Relaxed structures from a DFT study of Zn on Ga's site at the Ga core of the 90° Shockley partial in GaP (F-43m)

They can include metastable forms and reference structures, such as a clean host or a free molecule. Learned potentials proposed many of the starting structures, and made any amorphous part.

The defect in the dipole's cell (Ga287P288Zn, charge -1), relaxed in r2SCAN:
576
Lattice="18.8726 -18.9398 0.0166 21.1277 18.9398 -0.0294 0 0 15.4207" pbc="T T T"
Ga 21.847 -15.38 0.011
P 15.072 -13.01 0.01
P 21.75 -13.016 0.007
Ga 17.308 -12.22 0.011
P 10.559 -9.853 0.02
P 17.278 -9.855 0.007
Ga 19.511 -9.07 0.006
P 19.547 -6.706 0.005
P 26.16 -6.721 0.002
Ga 28.376 -5.965 0.021
Ga 8.265 -5.869 0.015
Ga 21.775 -5.916 0.002
P 28.438 -3.594 0.016
P 34.83 -3.646 -0.007
P 8.176 -3.512 0.012
P 21.899 -3.55 0
Ga 3.655 -2.752 0.013
Ga 17.498 -2.75 0
P 17.835 -0.403 0
Ga 1.048 0.399 0.015
Ga 7.596 0.397 0.046
P 34.078 2.717 0.003
P 20.337 2.761 -0.004
Ga 15.986 3.593 0.012
Ga 22.573 3.562 -0.007
Ga 36.306 3.567 -0.012
P 16.069 5.944 0.001
P 22.682 5.923 -0.002
P 29.431 5.868 0.033
Ga 18.267 6.715 -0.002
Ga 24.92 6.706 0.003
Ga 31.677 6.695 0
P 11.665 9.053 -0.005
P 18.295 9.072 0.003
P 24.955 9.072 -0.001
Ga 13.874 9.807 0.024
Ga 20.501 9.866 -0.005
Ga 27.19 9.869 0.01
P 20.463 12.228 -0.009
P 27.164 12.237 -0.006
Ga 16.045 12.943 -0.006
Ga 22.677 13.021 -0.012
P 22.564 15.382 -0.022
Ga 18.121 16.15 -0.021
P 3.293 -0.399 0.067
Ga 29.414 3.479 0.088
P 13.85 12.159 0.069
Ga 30.658 -2.894 0.224
Ga 13.412 0.616 0.24
P 31.261 -0.599 0.749
Ga 11.178 0.592 1.284
P 33.326 -0.597 1.643
P 11.776 -3.424 1.788
P 10.558 2.835 1.814
P 16.32 -16.168 1.935
Ga 18.541 -15.37 1.939
P 18.429 -13.012 1.935
P 25.044 -12.983 1.913
Ga 13.914 -12.248 1.939
Ga 20.65 -12.226 1.933
P 13.91 -9.862 1.933
P 20.615 -9.865 1.931
P 27.219 -9.866 1.915
Ga 16.157 -9.066 1.937
Ga 22.831 -9.073 1.93
Ga 29.439 -9.142 1.929
P 29.429 -6.804 1.938
P 16.198 -6.694 1.94
P 22.859 -6.713 1.929
P 9.452 -6.626 1.938
Ga 18.445 -5.912 1.934
Ga 25.075 -5.941 1.926
Ga 11.713 -5.806 1.874
P 25.168 -3.577 1.922
P 4.823 -3.527 1.948
P 18.574 -3.548 1.938
Ga 33.748 -2.921 1.934
Ga 27.38 -2.823 1.937
Ga 14.131 -2.694 1.905
Ga 20.821 -2.747 1.925
P 27.706 -0.461 1.867
P 21.148 -0.394 1.906
Ga 23.409 0.407 1.857
Ga 37.75 0.412 1.894
P 4.067 2.763 1.923
P 17.054 2.76 1.932
P 23.7 2.76 1.91
Ga 32.837 3.439 1.932
Ga 25.977 3.526 1.918
Ga 6.24 3.608 1.889
Ga 19.259 3.554 1.932
Ga 12.735 3.658 1.881
P 32.793 5.842 1.919
P 19.36 5.916 1.926
P 26.055 5.899 1.924
P 12.76 5.993 1.918
Ga 8.378 6.73 1.864
Ga 14.974 6.706 1.927
Ga 21.576 6.715 1.926
P 14.983 9.055 1.948
P 21.613 9.08 1.925
P 28.335 9.07 1.938
Ga 17.183 9.839 1.931
Ga 23.837 9.875 1.925
P 17.146 12.196 1.932
P 23.81 12.241 1.919
Ga 19.342 13 1.92
Ga 26.04 13.049 1.923
P 19.23 15.361 1.907
Ga 21.423 16.169 1.904
P 21.101 18.53 1.905
Ga 9.44 -9.02 1.952
Ga 31.626 -6.059 2.039
Ga 7.059 -2.679 1.978
P 14.642 -0.388 1.982
Ga 4.448 0.407 1.978
Ga 16.836 0.398 1.954
Ga 28.309 6.68 1.965
P 6.733 -0.326 2.097
P 30.49 2.657 2.067
P 31.585 -3.718 2.173
Ga 29.858 0.366 2.376
P 11.319 -0.344 3.519
Ga 26.601 0.386 3.747
Ga 34.298 0.387 3.715
Ga 26.12 -9.119 3.846
P 12.816 -6.629 3.834
Ga 24.119 -2.767 3.846
Ga 10.764 -2.632 3.768
P 24.396 -0.408 3.82
P 36.592 -0.414 3.76
Ga 1.07 0.403 3.84
P 34.048 2.738 3.837
P 13.742 2.766 3.817
P 7.284 2.889 3.836
Ga 15.95 3.538 3.848
Ga 22.593 3.558 3.845
Ga 36.298 3.554 3.825
Ga 9.487 3.65 3.757
P 22.697 5.925 3.848
P 9.468 5.992 3.793
Ga 11.676 6.736 3.843
Ga 24.935 6.716 3.85
P 24.977 9.091 3.849
P 20.454 12.215 3.847
P 27.22 12.294 3.846
Ga 22.667 13.011 3.844
P 22.549 15.371 3.833
Ga 18.12 16.169 3.826
P 19.646 -16.175 3.865
Ga 21.854 -15.379 3.869
P 15.068 -13.022 3.862
P 21.746 -13.022 3.861
Ga 17.305 -12.228 3.861
Ga 23.954 -12.233 3.854
P 10.56 -9.862 3.873
P 17.28 -9.865 3.859
P 23.909 -9.878 3.856
Ga 19.511 -9.077 3.858
Ga 12.795 -9.02 3.854
P 26.118 -6.775 3.855
P 19.55 -6.714 3.857
Ga 28.336 -6.091 3.864
Ga 15.085 -5.872 3.867
Ga 21.775 -5.918 3.854
Ga 8.339 -5.763 3.872
P 28.329 -3.768 3.853
P 21.895 -3.556 3.85
P 34.837 -3.622 3.878
P 15.184 -3.505 3.875
P 8.36 -3.353 3.874
Ga 3.632 -2.762 3.864
Ga 17.474 -2.737 3.864
P 3.296 -0.405 3.861
P 17.835 -0.392 3.914
Ga 13.532 0.39 3.886
Ga 20.086 0.403 3.866
P 27.076 2.717 3.871
P 20.357 2.761 3.853
P 16.043 5.902 3.858
P 29.426 5.862 3.918
Ga 18.252 6.689 3.853
Ga 31.678 6.683 3.856
P 18.283 9.05 3.855
P 11.663 9.076 3.857
Ga 13.883 9.796 3.883
Ga 20.49 9.853 3.852
Ga 27.217 9.907 3.858
P 13.866 12.136 3.926
Ga 16.045 12.957 3.865
Ga 29.4 3.472 3.985
Ga 30.444 -2.922 4.103
Ga 7.732 0.582 4.096
P 29.877 -0.613 4.645
Ga 9.952 0.578 5.164
P 27.803 -0.602 5.514
P 33.419 -0.465 5.69
Ga 37.725 0.402 5.7
P 10.521 2.825 5.677
Ga 12.728 3.57 5.749
Ga 8.378 6.726 5.737
P 21.112 18.54 5.732
P 16.298 -16.176 5.785
Ga 18.526 -15.38 5.79
P 18.42 -13.019 5.792
P 25.042 -12.983 5.795
Ga 13.948 -12.211 5.79
Ga 20.643 -12.233 5.79
P 20.607 -9.871 5.788
P 27.221 -9.866 5.776
P 13.927 -9.839 5.778
Ga 16.171 -9.06 5.785
Ga 22.823 -9.081 5.782
Ga 29.437 -9.126 5.803
Ga 9.441 -9.024 5.8
P 29.429 -6.785 5.811
P 16.211 -6.698 5.78
P 22.846 -6.724 5.784
P 9.451 -6.63 5.797
Ga 25.063 -5.966 5.783
Ga 18.455 -5.914 5.784
Ga 11.71 -5.811 5.78
P 4.8 -3.553 5.784
P 18.585 -3.555 5.78
P 25.134 -3.61 5.782
P 11.763 -3.423 5.779
Ga 27.342 -2.911 5.762
Ga 20.83 -2.754 5.78
Ga 33.729 -2.833 5.79
Ga 7.021 -2.694 5.782
Ga 14.088 -2.673 5.822
P 21.16 -0.402 5.787
Ga 4.292 0.398 5.819
Ga 16.684 0.404 5.833
Ga 23.387 0.417 5.767
P 4.065 2.766 5.783
P 17.026 2.757 5.783
P 23.688 2.769 5.779
Ga 19.25 3.543 5.775
Ga 32.919 3.546 5.804
Ga 6.249 3.608 5.786
Ga 25.948 3.553 5.774
P 12.75 5.929 5.763
P 19.356 5.91 5.78
P 26.045 5.919 5.785
P 32.842 5.913 5.781
Ga 14.96 6.685 5.789
Ga 21.576 6.705 5.776
Ga 28.296 6.704 5.82
P 14.977 9.038 5.809
P 21.61 9.07 5.778
P 28.33 9.085 5.793
Ga 17.181 9.823 5.784
Ga 23.835 9.862 5.776
P 17.151 12.179 5.782
P 23.802 12.226 5.77
Ga 19.342 13.004 5.773
Ga 26.029 13.03 5.768
P 19.229 15.37 5.758
Ga 21.425 16.176 5.759
Ga 31.634 -6.049 5.865
P 31.602 -3.704 5.95
P 6.48 -0.381 5.854
P 14.39 -0.324 5.943
P 30.685 2.704 5.927
Ga 31.282 0.408 6.23
P 9.798 -0.369 7.374
Ga 10.405 -2.659 7.618
P 24.548 -0.407 7.633
Ga 26.85 0.389 7.583
Ga 34.532 0.374 7.572
Ga 9.501 3.622 7.628
P 19.637 -16.176 7.719
Ga 21.846 -15.38 7.721
P 15.072 -13.01 7.721
P 21.75 -13.016 7.717
Ga 17.307 -12.22 7.722
Ga 23.95 -12.194 7.711
P 10.559 -9.853 7.731
P 17.278 -9.856 7.719
P 23.922 -9.842 7.711
Ga 19.511 -9.071 7.717
Ga 26.141 -9.079 7.703
Ga 12.803 -9.045 7.71
P 12.843 -6.67 7.688
P 19.547 -6.707 7.717
P 26.159 -6.72 7.712
Ga 28.375 -5.964 7.731
Ga 8.266 -5.87 7.726
Ga 15.105 -5.899 7.709
Ga 21.775 -5.916 7.714
P 21.899 -3.55 7.712
P 28.438 -3.594 7.726
P 34.829 -3.648 7.704
P 8.176 -3.512 7.722
P 15.233 -3.543 7.704
Ga 3.654 -2.753 7.723
Ga 17.5 -2.754 7.71
Ga 24.128 -2.756 7.704
P 17.839 -0.406 7.711
P 36.736 -0.421 7.659
Ga 1.046 0.399 7.723
Ga 20.066 0.404 7.694
P 27.113 2.736 7.677
P 34.077 2.717 7.714
P 7.334 2.776 7.693
P 20.343 2.76 7.705
P 13.812 2.887 7.699
Ga 16.003 3.601 7.713
Ga 22.578 3.562 7.703
Ga 36.305 3.567 7.698
P 16.071 5.946 7.719
P 22.684 5.923 7.709
P 29.432 5.868 7.744
P 9.464 5.966 7.66
Ga 11.678 6.701 7.697
Ga 18.274 6.716 7.711
Ga 24.921 6.706 7.713
Ga 31.677 6.694 7.711
P 11.667 9.045 7.701
P 18.294 9.072 7.714
P 24.956 9.073 7.709
Ga 13.875 9.804 7.739
Ga 20.501 9.865 7.706
Ga 27.191 9.869 7.72
P 20.462 12.227 7.701
P 27.165 12.237 7.704
Ga 16.045 12.941 7.705
Ga 22.676 13.02 7.698
P 22.563 15.381 7.688
Ga 18.12 16.149 7.69
P 3.291 -0.4 7.774
Ga 7.593 0.392 7.758
Ga 29.415 3.479 7.799
P 13.849 12.155 7.779
Ga 30.657 -2.894 7.935
Ga 13.391 0.588 7.946
P 31.261 -0.599 8.459
Ga 11.165 0.591 9.011
P 33.326 -0.597 9.354
P 11.776 -3.424 9.499
P 10.556 2.834 9.539
P 16.321 -16.168 9.645
Ga 18.541 -15.37 9.649
P 18.429 -13.012 9.646
P 25.044 -12.985 9.623
Ga 20.65 -12.226 9.645
P 13.91 -9.863 9.644
P 20.615 -9.865 9.642
P 27.219 -9.865 9.626
Ga 16.157 -9.066 9.648
Ga 22.831 -9.073 9.642
Ga 29.44 -9.143 9.64
P 29.429 -6.805 9.645
P 22.859 -6.713 9.64
P 9.451 -6.626 9.649
Ga 18.445 -5.912 9.645
Ga 25.075 -5.941 9.638
Ga 11.713 -5.806 9.584
P 25.168 -3.577 9.633
P 18.574 -3.548 9.649
Ga 33.748 -2.921 9.644
Ga 27.38 -2.823 9.648
Ga 14.131 -2.694 9.61
Ga 20.82 -2.747 9.636
P 27.706 -0.461 9.578
P 21.148 -0.394 9.618
Ga 23.409 0.407 9.568
Ga 37.751 0.412 9.603
P 4.067 2.762 9.629
P 17.05 2.761 9.637
P 23.7 2.76 9.622
Ga 32.837 3.439 9.642
Ga 25.977 3.525 9.629
Ga 6.242 3.605 9.601
Ga 19.257 3.554 9.635
Ga 12.734 3.653 9.626
P 32.793 5.842 9.63
P 19.36 5.916 9.639
P 26.055 5.899 9.635
P 12.759 5.989 9.643
Ga 8.376 6.731 9.591
Ga 21.575 6.715 9.637
P 21.612 9.079 9.635
P 28.335 9.07 9.649
Ga 17.182 9.839 9.644
Ga 23.837 9.874 9.636
P 17.146 12.196 9.642
P 23.81 12.24 9.629
Ga 19.342 13 9.631
Ga 26.039 13.048 9.634
P 19.23 15.361 9.617
Ga 21.423 16.169 9.614
P 21.101 18.53 9.615
Ga 13.914 -12.248 9.65
Ga 9.44 -9.019 9.662
P 16.198 -6.695 9.651
Ga 31.626 -6.06 9.75
P 4.822 -3.528 9.658
Ga 7.057 -2.681 9.689
P 14.64 -0.389 9.685
Ga 4.444 0.406 9.685
Ga 16.833 0.399 9.661
Ga 14.973 6.705 9.652
Ga 28.309 6.68 9.675
P 14.982 9.053 9.662
P 6.724 -0.329 9.803
P 30.49 2.657 9.778
P 31.585 -3.718 9.883
Ga 29.858 0.366 10.087
P 11.321 -0.339 11.237
Ga 34.299 0.388 11.425
P 12.815 -6.628 11.544
Ga 10.765 -2.625 11.478
P 24.395 -0.408 11.531
P 36.593 -0.413 11.471
Ga 26.6 0.386 11.457
P 34.049 2.738 11.548
P 13.736 2.769 11.531
P 7.278 2.88 11.543
Ga 9.486 3.641 11.505
Ga 36.299 3.555 11.536
P 9.475 5.988 11.506
P 22.549 15.371 11.543
Ga 18.121 16.17 11.536
P 19.647 -16.175 11.574
Ga 21.856 -15.38 11.578
P 15.068 -13.022 11.572
P 21.747 -13.022 11.572
Ga 17.305 -12.228 11.572
Ga 23.955 -12.235 11.566
P 10.56 -9.861 11.583
P 17.28 -9.864 11.571
P 23.911 -9.88 11.566
Ga 19.511 -9.076 11.569
Ga 26.121 -9.119 11.559
Ga 12.795 -9.018 11.564
P 26.118 -6.775 11.565
P 19.55 -6.713 11.568
Ga 28.338 -6.092 11.573
Ga 15.084 -5.867 11.576
Ga 21.775 -5.918 11.565
Ga 8.339 -5.76 11.582
P 28.329 -3.768 11.562
P 21.895 -3.556 11.561
P 34.837 -3.62 11.588
P 15.182 -3.501 11.584
P 8.361 -3.35 11.584
Ga 3.632 -2.763 11.575
Ga 24.119 -2.767 11.556
Ga 17.472 -2.733 11.574
P 3.296 -0.405 11.572
P 17.83 -0.388 11.624
Ga 1.071 0.404 11.55
Ga 13.537 0.419 11.588
Ga 20.081 0.405 11.575
P 27.075 2.717 11.582
P 20.349 2.762 11.562
Ga 15.925 3.528 11.553
Ga 22.587 3.558 11.554
P 16.039 5.898 11.576
P 22.695 5.925 11.559
P 29.426 5.862 11.629
Ga 11.687 6.739 11.587
Ga 18.243 6.686 11.565
Ga 24.933 6.716 11.56
Ga 31.678 6.683 11.566
P 18.283 9.049 11.567
P 11.662 9.081 11.563
P 24.976 9.091 11.559
Ga 13.882 9.798 11.599
Ga 20.489 9.852 11.563
Ga 27.216 9.907 11.568
P 13.867 12.139 11.636
P 20.454 12.215 11.558
P 27.22 12.294 11.557
Ga 16.045 12.959 11.576
Ga 22.667 13.011 11.554
Ga 29.4 3.473 11.696
Ga 30.444 -2.922 11.813
Ga 7.732 0.57 11.799
P 29.877 -0.613 12.355
Ga 9.943 0.598 12.873
P 27.803 -0.603 13.224
P 33.419 -0.465 13.401
Ga 37.727 0.402 13.411
P 10.539 2.81 13.385
Ga 8.383 6.721 13.448
P 21.114 18.542 13.443
P 16.299 -16.176 13.495
Ga 18.528 -15.38 13.5
P 18.42 -13.019 13.502
P 25.044 -12.986 13.505
Ga 13.948 -12.21 13.5
Ga 20.644 -12.234 13.5
P 20.608 -9.871 13.499
P 27.223 -9.867 13.486
P 13.927 -9.838 13.489
Ga 16.17 -9.057 13.496
Ga 22.824 -9.082 13.492
Ga 29.439 -9.124 13.513
Ga 9.44 -9.022 13.51
P 29.429 -6.782 13.521
P 16.21 -6.694 13.491
P 22.847 -6.724 13.494
P 9.451 -6.629 13.508
Ga 25.064 -5.966 13.493
Ga 18.454 -5.911 13.494
Ga 11.709 -5.807 13.49
P 4.8 -3.552 13.495
P 18.583 -3.552 13.49
P 25.135 -3.61 13.492
P 11.763 -3.42 13.489
Ga 27.343 -2.913 13.472
Ga 20.828 -2.752 13.49
Ga 33.73 -2.832 13.5
Ga 7.02 -2.692 13.492
Ga 14.086 -2.66 13.532
P 21.157 -0.4 13.497
Ga 4.293 0.398 13.531
Ga 16.676 0.411 13.544
Ga 23.384 0.417 13.477
P 4.064 2.766 13.493
P 17.015 2.761 13.494
P 23.683 2.769 13.489
Ga 19.237 3.542 13.486
Ga 32.919 3.546 13.514
Ga 6.25 3.602 13.494
Zn 12.733 3.568 13.463
Ga 25.944 3.553 13.484
P 12.752 5.915 13.475
P 19.353 5.909 13.491
P 26.044 5.919 13.495
P 32.842 5.913 13.491
Ga 14.932 6.69 13.499
Ga 21.572 6.704 13.486
Ga 28.296 6.704 13.53
P 14.983 9.045 13.52
P 21.609 9.069 13.488
P 28.33 9.085 13.503
Ga 17.182 9.829 13.494
Ga 23.834 9.862 13.486
P 17.154 12.184 13.493
P 23.802 12.226 13.48
Ga 19.344 13.007 13.483
Ga 26.028 13.03 13.478
P 19.231 15.372 13.468
Ga 21.426 16.178 13.47
Ga 31.634 -6.048 13.576
P 6.479 -0.381 13.566
P 14.386 -0.315 13.649
P 30.685 2.705 13.637
P 31.603 -3.703 13.66
Ga 31.282 0.408 13.94
P 9.798 -0.37 15.08
Ga 10.403 -2.655 15.327
P 24.547 -0.407 15.343
Ga 26.849 0.389 15.293
Ga 34.532 0.375 15.283
Ga 9.504 3.608 15.303
P 19.638 -16.176 15.431
Ga 23.951 -12.196 15.419
P 23.923 -9.843 15.42
Ga 26.142 -9.079 15.411
Ga 12.803 -9.043 15.42
P 12.843 -6.668 15.398
Ga 15.103 -5.894 15.421
P 15.23 -3.536 15.415
Ga 24.128 -2.756 15.414
P 36.736 -0.42 15.37
Ga 20.063 0.406 15.405
P 27.112 2.736 15.386
P 7.329 2.777 15.409
P 13.812 2.892 15.408
P 9.472 5.959 15.367
Ga 11.688 6.709 15.374
